Relaxed structures from a DFT study of Ni on Si's site at the C core of the basal 30° Shockley partial in SiC (P63mc)

They can include metastable forms and reference structures, such as a clean host or a free molecule. Learned potentials proposed many of the starting structures, and made any amorphous part.

The defect in the dipole's cell (C448NiSi447, charge +2), relaxed in r2SCAN:
896
Lattice="19.1785 -20.1684 -0.681 18.2296 20.1684 0.7312 0 0 12.3107" pbc="T T T"
C 20.703 -0.314 0.023
Si 20.81 -2.203 0.142
C 15.359 -0.337 0.069
Si 11.839 0.246 0.086
C 17.269 -17.957 0.179
Si 20.838 -17.332 0.188
C 20.887 -15.442 0.243
C 20.895 -5.354 0.248
Si 19.101 -4.73 0.235
C 19.05 -2.835 0.164
C 24.43 -2.803 0.197
Si 15.482 -2.224 0.198
Si 26.202 -2.151 0.217
C 15.552 -15.433 0.277
Si 19.116 -14.808 0.254
C 19.14 -12.913 0.288
C 24.502 -12.927 0.31
Si 15.588 -12.284 0.323
Si 20.926 -12.29 0.288
C 15.593 -10.403 0.326
C 20.932 -10.398 0.302
Si 17.371 -9.771 0.303
Si 22.713 -9.766 0.322
C 17.363 -7.88 0.288
C 22.705 -7.862 0.319
Si 15.583 -7.262 0.304
Si 20.916 -7.247 0.286
C 15.564 -5.379 0.279
Si 13.781 -4.766 0.328
Si 24.469 -4.705 0.284
C 13.742 -2.88 0.302
C 13.805 -12.901 0.363
C 10.257 -10.391 0.432
C 26.288 -10.405 0.38
Si 12.038 -9.772 0.38
Si 28.071 -9.775 0.444
C 12.034 -7.894 0.365
Si 10.252 -7.289 0.43
Si 26.283 -7.222 0.39
C 10.247 -5.423 0.442
C 26.278 -5.303 0.361
Si 10.245 -2.348 0.398
C 28.066 -7.857 0.469
Si 8.475 -4.792 0.512
Si 29.895 -4.706 0.53
C 31.671 -5.349 0.585
C 8.479 -2.918 0.559
C 29.935 -2.798 0.582
Si 8.656 0.239 0.638
C 3.22 -2.844 0.665
Si 5 -2.221 0.656
Si 31.754 -2.195 0.671
C 5.078 -0.327 0.749
C 31.875 -0.296 0.811
Si 3.328 0.313 0.773
Si 35.423 0.322 0.821
Si 30.15 0.354 0.881
C 3.426 2.202 0.867
Si 7.051 2.787 0.935
Si 33.747 2.85 0.947
C 8.845 2.112 0.987
C 30.202 2.247 1.01
C 7.09 4.684 0.991
Si 5.304 5.337 0.96
Si 7.112 7.856 1.036
Si 28.486 2.984 1.14
Si 10.697 5.293 1.113
Si 32.023 5.383 1.063
C 10.69 7.209 1.116
C 12.496 4.678 1.244
C 28.49 4.83 1.163
Si 26.708 5.43 1.246
C 26.708 7.3 1.237
Si 12.472 7.847 1.194
Si 28.487 7.911 1.176
C 12.465 9.751 1.207
Si 24.925 10.403 1.234
C 24.929 12.281 1.231
Si 12.473 12.918 1.239
C 24.999 2.254 1.332
Si 12.519 2.78 1.338
C 23.182 4.754 1.329
Si 16.073 5.346 1.317
Si 21.4 5.377 1.346
C 16.052 7.243 1.275
C 21.384 7.266 1.311
Si 17.826 7.876 1.3
Si 23.151 7.902 1.288
C 17.817 9.765 1.289
C 23.149 9.778 1.27
Si 14.248 10.387 1.255
Si 19.595 10.401 1.292
C 14.252 12.291 1.275
C 19.603 12.294 1.3
Si 17.827 12.915 1.305
Si 23.159 12.911 1.275
C 17.852 14.806 1.335
C 23.174 14.793 1.306
Si 16.082 15.437 1.329
Si 21.411 15.432 1.338
C 14.337 2.185 1.415
C 19.706 2.215 1.434
Si 17.911 2.836 1.425
Si 23.217 2.871 1.384
C 17.865 4.724 1.354
C 16.129 17.335 1.386
Si 17.924 17.963 1.408
Si 19.799 0.321 1.543
Si 25.067 0.361 1.47
C 18 19.859 1.484
C 18.051 -0.323 1.573
C 23.348 -0.299 1.552
Si 14.441 0.294 1.601
C 19.93 -17.959 1.712
Si 18.17 -17.328 1.729
C 16.393 -2.846 1.738
C 21.73 -2.823 1.703
Si 18.145 -2.211 1.691
Si 23.496 -2.188 1.701
C 12.665 -0.359 1.717
C 18.215 -15.44 1.786
Si 16.45 -14.802 1.817
Si 21.794 -14.815 1.792
C 21.818 -12.916 1.825
Si 18.254 -12.288 1.832
Si 23.607 -12.296 1.847
C 18.26 -10.401 1.84
Si 20.039 -9.768 1.838
C 20.031 -7.871 1.827
Si 18.247 -7.253 1.82
C 18.226 -5.364 1.786
C 23.581 -5.336 1.824
Si 16.439 -4.739 1.8
Si 21.778 -4.722 1.781
C 27.205 -2.721 1.824
Si 12.829 -2.24 1.831
C 16.47 -12.912 1.852
Si 12.926 -12.27 1.915
C 12.928 -10.397 1.911
C 23.609 -10.397 1.867
Si 14.704 -9.77 1.87
Si 25.393 -9.765 1.91
C 14.696 -7.882 1.853
C 25.387 -7.85 1.918
Si 12.915 -7.269 1.893
Si 23.596 -7.236 1.862
C 12.896 -5.388 1.883
Si 27.19 -4.666 1.904
Si 9.364 -9.774 1.982
C 9.362 -7.902 1.974
Si 7.588 -7.277 2.033
Si 28.966 -7.233 2.025
C 28.975 -5.319 2.039
Si 11.117 -4.77 1.966
C 11.074 -2.855 1.989
C 7.596 -5.405 2.06
Si 5.837 -4.751 2.113
Si 32.584 -4.727 2.147
Si 7.659 -2.263 2.136
Si 29.051 -2.17 2.122
C 5.872 -2.858 2.173
C 32.631 -2.825 2.208
Si 2.349 -2.208 2.215
C 7.81 -0.37 2.22
Si 34.436 -2.203 2.252
C 2.419 -0.313 2.29
C 34.524 -0.307 2.348
Si 0.668 0.319 2.308
Si 6.019 0.287 2.286
C 29.279 -0.293 2.417
Si 32.777 0.332 2.375
Si 27.645 0.554 2.36
C 6.122 2.175 2.441
Si 4.344 2.82 2.425
C 32.85 2.22 2.48
Si 31.109 2.873 2.546
C 4.394 4.713 2.482
Si 9.78 2.726 2.613
C 9.791 4.646 2.617
C 31.127 4.753 2.607
Si 8.001 5.308 2.553
C 8.008 7.221 2.579
Si 9.793 7.846 2.645
C 27.625 2.372 2.706
Si 29.376 5.428 2.691
C 13.376 7.231 2.748
C 29.376 7.297 2.707
C 9.787 9.754 2.672
Si 11.57 10.388 2.736
Si 25.853 2.932 2.831
C 25.829 4.794 2.805
Si 13.395 5.329 2.783
C 18.721 7.256 2.846
C 24.043 7.283 2.825
Si 15.154 7.865 2.801
Si 20.491 7.888 2.846
Si 25.815 7.909 2.782
C 15.144 9.759 2.8
C 20.486 9.772 2.83
C 25.815 9.777 2.765
Si 16.925 10.394 2.825
Si 22.261 10.405 2.813
C 11.569 12.299 2.763
C 16.931 12.292 2.839
C 22.268 12.292 2.816
Si 15.153 12.913 2.824
Si 20.495 12.916 2.84
C 11.605 2.135 2.881
C 22.361 2.23 2.944
Si 15.237 2.824 2.94
C 15.192 4.714 2.857
C 20.529 4.736 2.896
Si 18.743 5.362 2.886
Si 24.05 5.404 2.85
C 15.178 14.808 2.853
C 20.516 14.803 2.871
Si 18.75 15.436 2.884
C 18.793 17.331 2.939
C 26.075 -0.245 3.041
C 17.04 2.206 2.974
Si 20.573 2.85 2.958
C 15.408 -0.334 3.128
C 20.71 -0.312 3.107
Si 17.149 0.312 3.09
Si 22.451 0.339 3.066
C 19.052 -2.832 3.245
Si 20.814 -2.201 3.222
C 17.271 -17.958 3.259
Si 20.837 -17.332 3.264
C 20.887 -15.442 3.321
Si 19.116 -14.808 3.331
C 20.896 -5.352 3.327
Si 19.102 -4.729 3.314
C 24.451 -2.788 3.271
Si 15.492 -2.221 3.266
Si 26.235 -2.136 3.293
Si 11.793 0.255 3.3
C 15.553 -15.434 3.356
C 13.806 -12.903 3.442
C 19.141 -12.913 3.365
C 24.499 -12.924 3.387
Si 15.588 -12.284 3.4
Si 20.927 -12.29 3.366
C 15.593 -10.403 3.402
C 20.932 -10.398 3.38
Si 17.37 -9.77 3.38
Si 22.714 -9.766 3.4
C 12.034 -7.893 3.444
C 17.363 -7.879 3.364
C 22.705 -7.862 3.397
Si 15.583 -7.259 3.382
Si 20.917 -7.246 3.365
C 15.564 -5.376 3.355
C 26.282 -5.302 3.435
Si 13.784 -4.757 3.398
Si 24.477 -4.698 3.359
C 13.747 -2.869 3.352
C 10.257 -10.391 3.513
C 26.288 -10.404 3.458
Si 12.037 -9.772 3.458
Si 28.071 -9.774 3.521
C 28.067 -7.857 3.547
Si 10.253 -7.287 3.498
Si 26.285 -7.221 3.466
C 10.248 -5.42 3.511
Si 8.476 -4.792 3.598
Si 29.896 -4.714 3.609
Si 10.23 -2.32 3.621
C 31.672 -5.352 3.663
C 8.475 -2.919 3.662
C 3.219 -2.844 3.739
C 29.939 -2.81 3.667
Si 4.999 -2.221 3.727
Si 31.757 -2.196 3.753
C 5.079 -0.326 3.799
Si 3.328 0.312 3.834
C 31.878 -0.297 3.904
Si 8.592 0.261 3.853
Si 35.426 0.321 3.904
Si 30.153 0.36 3.938
C 3.426 2.202 3.943
Si 7.035 2.803 4.017
Si 33.749 2.849 4.025
Si 5.3 5.342 4.037
C 8.81 2.139 4.079
C 30.22 2.241 4.092
C 7.081 4.696 4.069
Si 32.025 5.381 4.141
Si 7.111 7.857 4.113
C 10.219 -0.506 4.167
Si 28.507 2.95 4.204
C 28.488 4.804 4.247
Si 10.701 5.298 4.185
C 10.691 7.213 4.192
C 12.505 4.694 4.312
Si 26.711 5.423 4.323
C 26.709 7.294 4.315
Si 12.474 7.852 4.272
Si 28.487 7.91 4.256
C 12.465 9.754 4.285
C 23.149 9.777 4.348
Si 14.249 10.388 4.332
Si 24.925 10.402 4.312
C 24.929 12.281 4.31
Si 12.474 12.917 4.317
C 25.004 2.269 4.405
Si 12.538 2.803 4.401
C 17.867 4.727 4.432
C 23.184 4.756 4.406
Si 16.077 5.352 4.395
Si 21.4 5.378 4.422
C 16.053 7.248 4.352
C 21.384 7.266 4.388
Si 17.827 7.878 4.378
Si 23.151 7.901 4.365
C 17.818 9.767 4.367
Si 19.596 10.401 4.37
C 14.253 12.291 4.353
C 19.603 12.294 4.379
Si 17.828 12.915 4.383
Si 23.158 12.911 4.352
C 17.852 14.806 4.414
C 23.174 14.792 4.381
Si 16.082 15.436 4.408
Si 21.41 15.432 4.414
Si 25.113 0.396 4.523
C 14.36 2.197 4.484
C 19.709 2.216 4.512
Si 17.916 2.838 4.502
Si 23.216 2.876 4.459
C 16.13 17.334 4.467
Si 17.925 17.963 4.489
C 23.393 -0.292 4.629
Si 19.802 0.323 4.624
C 18.002 19.859 4.568
C 12.85 -0.36 4.745
C 18.053 -0.318 4.657
Si 14.539 0.303 4.656
C 19.934 -17.96 4.791
Si 18.172 -17.328 4.808
C 16.385 -2.838 4.819
C 21.742 -2.817 4.78
Si 18.144 -2.207 4.771
Si 23.512 -2.186 4.777
C 18.216 -15.44 4.865
Si 16.451 -14.802 4.896
Si 21.791 -14.811 4.87
C 16.471 -12.911 4.931
C 21.817 -12.914 4.903
Si 18.254 -12.288 4.91
Si 23.607 -12.296 4.925
C 18.259 -10.4 4.918
C 23.61 -10.397 4.945
Si 14.708 -9.774 4.947
Si 20.038 -9.768 4.916
C 14.705 -7.892 4.93
C 20.029 -7.87 4.905
Si 18.245 -7.251 4.898
Si 23.597 -7.235 4.938
C 18.222 -5.361 4.864
C 23.585 -5.333 4.899
Si 16.435 -4.733 4.879
Si 21.783 -4.718 4.857
C 27.198 -2.734 4.907
Si 12.874 -2.249 4.896
Si 12.926 -12.271 4.993
C 12.928 -10.398 4.989
Si 25.394 -9.766 4.988
C 25.388 -7.85 4.995
Si 12.931 -7.28 4.971
C 12.929 -5.412 4.96
Si 11.155 -4.832 5.035
Si 27.187 -4.676 4.981
C 11.17 -3.003 5.045
Si 9.365 -9.767 5.061
C 9.365 -7.89 5.053
Si 7.588 -7.275 5.111
Si 28.966 -7.235 5.103
C 7.591 -5.404 5.138
C 28.973 -5.323 5.118
Si 5.83 -4.754 5.191
Si 32.583 -4.729 5.225
Si 7.604 -2.25 5.213
Si 29.027 -2.187 5.185
C 5.845 -2.869 5.25
C 32.631 -2.828 5.289
Si 2.357 -2.208 5.294
Si 34.436 -2.204 5.332
C 7.617 -0.357 5.31
C 2.439 -0.313 5.371
C 29.18 -0.278 5.426
C 34.522 -0.308 5.431
Si 0.678 0.318 5.389
Si 5.931 0.304 5.373
Si 32.777 0.332 5.451
C 6.099 2.189 5.519
Si 4.333 2.832 5.504
C 32.852 2.219 5.561
Si 31.115 2.875 5.623
C 4.388 4.721 5.56
Si 8.003 5.31 5.628
Si 27.619 0.54 5.742
Si 9.801 2.745 5.67
C 9.796 4.656 5.691
C 31.128 4.752 5.687
C 8.008 7.222 5.656
Si 9.793 7.846 5.723
C 27.602 2.335 5.774
Si 29.375 5.42 5.767
C 13.376 7.235 5.827
C 29.375 7.289 5.785
C 9.787 9.754 5.75
C 25.816 9.779 5.843
Si 11.57 10.387 5.815
C 11.569 12.299 5.841
C 10.253 -0.503 5.901
C 11.639 2.169 5.92
Si 25.828 2.937 5.917
C 15.195 4.721 5.935
C 25.827 4.792 5.885
Si 13.398 5.333 5.861
Si 24.047 5.405 5.929
C 18.722 7.257 5.925
C 24.044 7.283 5.903
Si 15.155 7.867 5.88
Si 20.491 7.888 5.924
Si 25.816 7.909 5.86
C 15.144 9.76 5.878
C 20.486 9.772 5.908
Si 16.925 10.395 5.903
Si 22.261 10.406 5.891
C 16.931 12.292 5.917
C 22.268 12.293 5.894
Si 15.153 12.912 5.902
Si 20.496 12.917 5.919
C 15.177 14.807 5.932
C 20.518 14.804 5.95
C 22.365 2.231 6.02
Si 15.244 2.834 6.015
Si 20.573 2.851 6.036
C 20.53 4.737 5.973
Si 18.743 5.364 5.965
Si 18.751 15.436 5.963
C 18.798 17.332 6.019
Si 22.464 0.342 6.142
C 17.044 2.211 6.052
C 15.411 -0.319 6.231
C 20.721 -0.309 6.181
C 26.065 -0.263 6.164
Si 11.877 0.291 6.193
Si 17.152 0.318 6.183
C 17.27 -17.957 6.338
Si 20.838 -17.332 6.345
C 19.056 -2.83 6.321
Si 20.819 -2.2 6.298
C 15.553 -15.434 6.434
C 20.888 -15.442 6.399
Si 19.117 -14.807 6.409
C 19.141 -12.913 6.443
Si 20.927 -12.29 6.444
C 17.36 -7.876 6.443
Si 20.917 -7.245 6.442
C 15.559 -5.368 6.435
C 20.898 -5.351 6.403
Si 19.103 -4.727 6.39
Si 24.475 -4.703 6.438
C 24.45 -2.792 6.353
Si 15.491 -2.205 6.357
Si 26.233 -2.169 6.388
C 13.806 -12.903 6.519
C 24.502 -12.927 6.465
Si 15.588 -12.284 6.479
C 15.592 -10.402 6.482
C 20.932 -10.397 6.457
C 26.288 -10.406 6.536
Si 12.037 -9.77 6.536
Si 17.369 -9.769 6.458
Si 22.714 -9.765 6.478
C 12.033 -7.89 6.52
C 22.706 -7.861 6.473
Si 15.58 -7.254 6.459
Si 26.284 -7.224 6.544
C 26.281 -5.306 6.514
Si 13.778 -4.738 6.484
C 13.738 -2.837 6.455
Si 10.255 -2.3 6.512
C 10.257 -10.392 6.588
Si 28.071 -9.776 6.6
C 28.067 -7.859 6.625
Si 10.254 -7.278 6.584
C 10.252 -5.406 6.595
C 31.669 -5.349 6.741
Si 8.482 -4.778 6.663
Si 29.892 -4.711 6.686
C 8.493 -2.9 6.705
C 29.926 -2.796 6.738
C 3.223 -2.843 6.823
Si 5.005 -2.22 6.813
Si 31.747 -2.2 6.827
Si 8.679 0.251 6.752
C 5.084 -0.326 6.913
Si 3.332 0.312 6.934
C 31.844 -0.297 6.967
Si 35.423 0.322 6.981
Si 30.128 0.376 7.021
C 3.427 2.202 7.025
C 8.842 2.118 7.126
Si 7.049 2.788 7.083
Si 33.748 2.85 7.105
C 7.09 4.685 7.144
Si 5.304 5.337 7.114
C 30.208 2.246 7.166
Si 32.025 5.381 7.219
Si 7.113 7.855 7.191
Si 28.5 2.946 7.301
C 28.478 4.794 7.321
Si 10.702 5.295 7.263
C 10.69 7.211 7.271
Si 28.486 7.909 7.332
C 12.504 4.697 7.389
Si 26.704 5.423 7.405
C 16.052 7.248 7.432
C 26.709 7.293 7.393
Si 12.473 7.849 7.352
Si 23.151 7.901 7.444
C 12.465 9.752 7.364
C 17.818 9.767 7.445
C 23.15 9.777 7.425
Si 14.248 10.387 7.411
Si 19.595 10.401 7.448
Si 24.925 10.403 7.389
C 14.252 12.292 7.431
C 24.929 12.282 7.388
Si 12.472 12.918 7.395
Si 23.158 12.912 7.431
C 24.997 2.267 7.49
Si 12.537 2.801 7.46
Si 23.208 2.877 7.541
C 17.866 4.728 7.511
C 23.182 4.756 7.485
Si 16.075 5.352 7.475
Si 21.398 5.379 7.501
C 21.384 7.267 7.466
Si 17.826 7.878 7.456
C 19.603 12.294 7.456
Si 17.827 12.915 7.461
C 17.851 14.806 7.491
C 23.176 14.794 7.464
Si 16.082 15.436 7.486
Si 21.412 15.433 7.495
C 16.129 17.334 7.545
Si 25.091 0.394 7.642
C 14.358 2.214 7.556
C 19.708 2.217 7.589
Si 17.914 2.84 7.581
Si 17.924 17.963 7.567
C 18 19.859 7.645
C 18.059 -0.318 7.734
C 23.379 -0.294 7.71
Si 14.46 0.33 7.733
Si 19.804 0.323 7.7
Si 18.147 -2.207 7.847
C 12.698 -0.274 7.801
C 19.932 -17.959 7.869
Si 18.172 -17.327 7.885
C 18.216 -15.439 7.942
Si 21.795 -14.816 7.947
C 18.225 -5.362 7.941
Si 21.781 -4.72 7.936
C 16.393 -2.841 7.895
C 21.738 -2.819 7.859
Si 23.506 -2.188 7.859
Si 16.452 -14.801 7.973
C 16.471 -12.912 8.008
C 21.819 -12.916 7.98
Si 18.254 -12.287 7.987
Si 23.607 -12.296 8.002
C 18.26 -10.4 7.995
C 23.61 -10.397 8.022
Si 14.702 -9.767 8.024
Si 20.039 -9.767 7.993
C 14.693 -7.878 8.007
C 20.03 -7.87 7.982
Si 12.912 -7.259 8.046
Si 18.246 -7.251 7.975
Si 23.596 -7.236 8.016
C 12.892 -5.372 8.034
C 23.583 -5.334 7.977
Si 16.439 -4.734 7.955
C 27.191 -2.741 7.991
Si 12.818 -2.173 7.998
Si 12.925 -12.272 8.069
C 12.926 -10.398 8.065
Si 9.364 -9.77 8.136
Si 25.393 -9.767 8.066
C 9.362 -7.897 8.126
C 25.387 -7.851 8.073
Si 11.116 -4.741 8.117
Si 27.184 -4.682 8.063
C 11.067 -2.801 8.136
Si 7.59 -7.271 8.186
Si 28.966 -7.235 8.182
C 7.602 -5.395 8.213
C 28.972 -5.32 8.196
Si 5.842 -4.745 8.268
Si 32.581 -4.726 8.303
C 5.886 -2.851 8.328
Si 7.681 -2.253 8.289
Si 29.017 -2.187 8.269
C 32.624 -2.823 8.364
Si 2.351 -2.208 8.371
Si 34.431 -2.204 8.408
C 7.866 -0.363 8.376
C 2.421 -0.313 8.448
Si 6.044 0.288 8.443
C 29.15 -0.273 8.503
C 34.507 -0.306 8.503
Si 0.67 0.319 8.465
Si 32.757 0.335 8.53
C 6.132 2.175 8.595
C 32.843 2.22 8.637
Si 4.348 2.819 8.58
C 4.396 4.712 8.637
Si 9.779 2.702 8.736
Si 31.107 2.875 8.71
Si 8.004 5.301 8.706
C 8.01 7.216 8.734
C 9.8 4.634 8.768
C 31.124 4.752 8.763
Si 29.371 5.418 8.847
Si 9.794 7.843 8.801
C 9.787 9.752 8.829
Si 27.603 0.541 8.912
C 27.592 2.336 8.865
Si 13.392 5.32 8.942
C 13.374 7.226 8.907
C 29.374 7.289 8.858
Si 25.815 7.909 8.938
C 25.815 9.778 8.919
Si 11.57 10.386 8.893
C 11.569 12.299 8.919
C 11.631 2.136 8.964
Si 25.818 2.937 9.008
C 15.192 4.716 9.016
C 25.824 4.793 8.965
Si 18.741 5.363 9.044
Si 24.044 5.406 9.009
C 18.721 7.256 9.003
C 24.043 7.284 8.981
Si 15.152 7.863 8.96
Si 20.491 7.888 9.002
C 15.143 9.758 8.956
C 20.485 9.772 8.986
Si 16.924 10.394 8.981
Si 22.26 10.406 8.968
C 16.93 12.292 8.995
C 22.267 12.292 8.971
Si 15.152 12.913 8.98
Si 20.495 12.917 8.996
C 15.175 14.809 9.009
C 20.517 14.803 9.027
Si 18.75 15.436 9.04
C 17.036 2.207 9.129
C 22.356 2.231 9.098
Si 15.235 2.828 9.094
Si 20.568 2.851 9.115
C 20.527 4.737 9.052
C 18.795 17.33 9.096
C 26.037 -0.268 9.237
Si 17.138 0.312 9.246
Si 22.443 0.339 9.222
C 15.389 -0.331 9.277
C 20.704 -0.312 9.256
C 17.268 -17.956 9.413
Si 20.84 -17.333 9.42
C 19.051 -2.833 9.4
C 24.443 -2.795 9.434
Si 15.483 -2.218 9.419
Si 20.812 -2.201 9.377
Ni 11.678 0.211 9.447
C 15.552 -15.433 9.51
C 20.889 -15.443 9.476
Si 19.117 -14.808 9.486
C 19.141 -12.913 9.52
C 24.5 -12.925 9.543
Si 20.927 -12.29 9.521
C 20.932 -10.398 9.534
Si 17.37 -9.77 9.535
C 17.361 -7.877 9.519
Si 15.581 -7.258 9.536
Si 20.916 -7.246 9.519
C 15.561 -5.373 9.508
C 20.896 -5.353 9.48
Si 13.78 -4.751 9.549
Si 19.102 -4.729 9.468
Si 24.473 -4.704 9.518
C 13.734 -2.859 9.507
Si 26.224 -2.167 9.473
C 13.806 -12.902 9.595
Si 15.588 -12.284 9.554
C 15.592 -10.402 9.556
C 26.288 -10.407 9.613
Si 12.037 -9.771 9.611
Si 22.714 -9.766 9.555
C 12.033 -7.892 9.595
C 22.705 -7.863 9.551
Si 10.253 -7.284 9.649
Si 26.283 -7.225 9.623
C 26.279 -5.307 9.594
C 10.257 -10.39 9.664
Si 28.071 -9.776 9.677
C 28.066 -7.858 9.703
C 10.25 -5.414 9.66
C 31.667 -5.346 9.818
Si 8.483 -4.784 9.754
Si 29.889 -4.704 9.766
C 8.488 -2.905 9.822
C 29.919 -2.788 9.82
Si 10.252 -2.302 9.801
C 3.224 -2.842 9.893
Si 5.006 -2.22 9.881
Si 31.741 -2.195 9.906
C 5.091 -0.325 9.951
C 31.828 -0.292 10.047
Si 3.335 0.312 9.988
Si 8.635 0.282 10.025
Si 35.421 0.323 10.055
Si 30.101 0.38 10.141
C 3.43 2.202 10.098
C 8.826 2.146 10.229
C 30.197 2.253 10.247
Si 7.041 2.803 10.171
Si 33.746 2.851 10.182
C 7.086 4.694 10.224
Si 5.302 5.341 10.192
Si 10.702 5.282 10.341
Si 32.024 5.382 10.297
C 10.691 7.203 10.347
Si 7.113 7.854 10.268
Si 28.479 2.951 10.402
C 28.479 4.805 10.397
Si 12.472 7.845 10.429
Si 28.486 7.911 10.408
C 12.464 9.75 10.441
C 10.253 -0.515 10.541
Si 12.526 2.731 10.547
C 12.495 4.655 10.462
Si 26.705 5.427 10.484
C 16.052 7.244 10.51
C 21.383 7.267 10.544
C 26.708 7.297 10.47
Si 17.825 7.877 10.534
Si 23.15 7.903 10.522
C 17.817 9.766 10.523
C 23.149 9.779 10.502
Si 14.247 10.387 10.488
Si 19.595 10.401 10.526
Si 24.925 10.404 10.465
C 14.25 12.291 10.508
C 19.602 12.294 10.534
C 24.93 12.283 10.462
Si 12.471 12.919 10.473
Si 17.827 12.915 10.539
Si 23.159 12.913 10.506
C 23.176 14.795 10.535
C 14.348 2.178 10.634
C 24.986 2.26 10.567
Si 23.207 2.875 10.619
C 17.864 4.724 10.59
C 23.179 4.756 10.563
Si 16.073 5.347 10.554
Si 21.397 5.379 10.579
C 17.851 14.805 10.569
Si 16.082 15.436 10.563
Si 21.412 15.433 10.569
C 16.129 17.334 10.62
Si 17.924 17.963 10.643
Si 25.066 0.374 10.722
C 19.702 2.215 10.668
Si 17.908 2.835 10.66
C 17.998 19.859 10.72
C 18.037 -0.322 10.811
C 23.347 -0.295 10.771
Si 14.473 0.29 10.778
Si 19.79 0.32 10.778
C 19.934 -17.96 10.944
C 21.731 -2.823 10.935
Si 18.138 -2.21 10.924
Si 23.494 -2.185 10.935
Si 18.172 -17.328 10.961
C 18.216 -15.439 11.019
Si 21.792 -14.812 11.026
C 18.221 -5.363 11.018
Si 16.433 -4.737 11.032
Si 21.779 -4.722 11.013
C 16.38 -2.842 10.971
C 12.78 -0.426 10.963
Si 16.451 -14.802 11.05
C 16.47 -12.911 11.085
C 21.817 -12.914 11.058
Si 12.926 -12.269 11.146
Si 18.254 -12.288 11.065
Si 23.607 -12.297 11.081
C 12.928 -10.396 11.142
C 18.259 -10.401 11.072
C 23.609 -10.398 11.1
Si 14.709 -9.775 11.102
Si 20.038 -9.768 11.071
Si 25.393 -9.767 11.144
C 14.706 -7.894 11.084
C 20.029 -7.871 11.059
Si 12.931 -7.286 11.124
Si 18.245 -7.252 11.053
Si 23.596 -7.238 11.094
C 12.928 -5.421 11.111
C 23.58 -5.338 11.055
Si 27.186 -4.676 11.142
C 27.191 -2.74 11.067
Si 12.857 -2.295 11.069
Si 9.365 -9.768 11.214
C 9.366 -7.891 11.204
C 25.387 -7.851 11.152
Si 11.149 -4.85 11.194
C 11.159 -3.028 11.221
Si 7.589 -7.275 11.264
Si 28.966 -7.233 11.259
C 7.592 -5.404 11.29
C 28.972 -5.32 11.274
Si 5.831 -4.753 11.346
Si 32.582 -4.726 11.379
C 5.849 -2.867 11.406
C 32.628 -2.824 11.437
Si 7.611 -2.251 11.372
Si 2.357 -2.208 11.447
Si 29.015 -2.16 11.361
Si 34.433 -2.203 11.483
C 7.633 -0.355 11.466
C 2.439 -0.313 11.521
Si 0.677 0.318 11.54
Si 5.939 0.305 11.524
C 29.141 -0.257 11.627
C 34.514 -0.306 11.574
Si 32.768 0.336 11.603
C 6.106 2.189 11.675
C 32.844 2.222 11.712
Si 4.337 2.831 11.66
C 4.39 4.72 11.715
Si 9.803 2.736 11.839
Si 31.104 2.876 11.787
C 31.125 4.755 11.839
Si 8.005 5.307 11.786
C 8.009 7.219 11.813
C 27.585 2.376 11.937
C 9.797 4.648 11.851
Si 29.375 5.429 11.92
C 29.376 7.297 11.934
Si 9.794 7.842 11.878
C 9.787 9.752 11.905
C 25.819 4.801 12.041
Si 13.387 5.307 12.016
C 13.371 7.218 11.981
Si 15.15 7.86 12.035
Si 25.814 7.912 12.015
C 15.141 9.756 12.033
C 25.816 9.781 11.996
Si 11.569 10.387 11.97
Si 22.261 10.406 12.046
C 11.568 12.299 11.997
C 22.269 12.294 12.048
C 11.63 2.133 12.101
Si 25.828 2.941 12.072
C 15.186 4.704 12.092
C 20.528 4.736 12.129
Si 18.742 5.362 12.121
Si 24.045 5.409 12.086
C 18.721 7.255 12.08
C 24.041 7.287 12.058
Si 20.491 7.888 12.08
C 20.486 9.772 12.064
Si 16.923 10.393 12.058
C 16.93 12.291 12.072
Si 15.152 12.913 12.057
Si 20.496 12.917 12.073
C 15.176 14.808 12.086
C 20.518 14.804 12.103
Si 18.751 15.437 12.117
C 10.22 -0.553 12.176
C 25.945 -0.286 12.243
C 17.029 2.202 12.21
C 22.357 2.23 12.178
Si 15.225 2.812 12.175
Si 20.57 2.85 12.192
C 18.798 17.332 12.172
Si 17.123 0.309 12.332
Si 22.442 0.337 12.294
Si 27.58 0.558 12.292
